Crystal record: InCo5S8 (C2/m)

InCo5S8 was modelled from InCr5S8 (C2/m; itself a constructed crystal) by replacing Cr by Co.

Method
PBEsol: plane-wave DFT (VASP), gave the structure
MACE-MPA-0: machine-learned potential, relaxed for itself
r2SCAN: meta-GGA DFT (VASP), at the PBEsol geometry
vdW-DF2: plane-wave DFT (VASP), at the PBEsol geometry

Computing times, on virtual CPUs of a shared AMD EPYC server
Method | k-points | One run
PBEsol (VASP) | 9×4×9 | not given
vdW-DF2 (VASP) | 9×4×9 | not given
r2SCAN (VASP) | 9×4×9 | not given
HSE06 (VASP) | 5×2×5 | not given
MACE-MPA-0 | n/a | under 1 s on 1 CPU
PBEsol+DMFT (w2dynamics) | 10×6×10 | 23 min on 16 CPUs
One run is the wall time to compute the 14-atom cell from scratch, at fixed geometry with those k-points, plus any analysis of its bands, orbitals and charges, which differs between methods. DMFT's k-points and times are for primitive cells, which can have fewer atoms, and one run covers its bands and all the iterations of its loop.

The properties listed below are for a state with no moment on Co. The formation energy's elemental references include the S8 molecule. vdW-DF2 is the second nonlocal van der Waals functional, made for molecules. The density of states is a broadened average over interpolated bands, and can be 20% or more from the value at the Fermi level itself.

Properties
Property | Method and value
Formation energy (eV/atom) | PBEsol gives −0.484, MACE-MPA-0 gives −0.383
Volume per atom (Å³) | PBEsol gives 14.86, MACE-MPA-0 gives 15.69
Bulk modulus (GPa) | MACE-MPA-0 gives 79
Density of states within 0.4 eV of E_F (states/eV per atom) | PBEsol gives 0.54, r2SCAN gives 0.36, vdW-DF2 gives 0.46

It has no band gap in PBEsol, and the states at the Fermi level are mainly Co d and S p. Dynamical mean-field theory (PBEsol+DMFT in w2dynamics; U = 7.3 eV and J = 0.88 eV on Co d; a static U of 3 eV on S p) describes the paramagnet at 600 K. Such results depend on U and J, and some true Mott insulators stay metals. The paramagnet is a Fermi liquid. It has a mass enhancement of 1.2 and no large unscreened d moment.

Stability
At 0 K, MACE-MPA-0 finds a vibration that is very soft or unstable.

Structure
The crystal is monoclinic, C2/m (No. 12), with a = 16.869 Å, b = 3.322 Å, c = 7.663 Å, β = 104.3°. Its sites are S 4i (0.0715, 0, 0.657), 4i (0.2619, 0, 0.347), 4i (0.3246, 0, 0.014), 4i (0.5871, 0, 0.327); Co 2d (0, 1/2, 1/2), 4i (0.1577, 0, 0.474), 4i (0.7961, 0, 0.182); In 2a (0, 0, 0).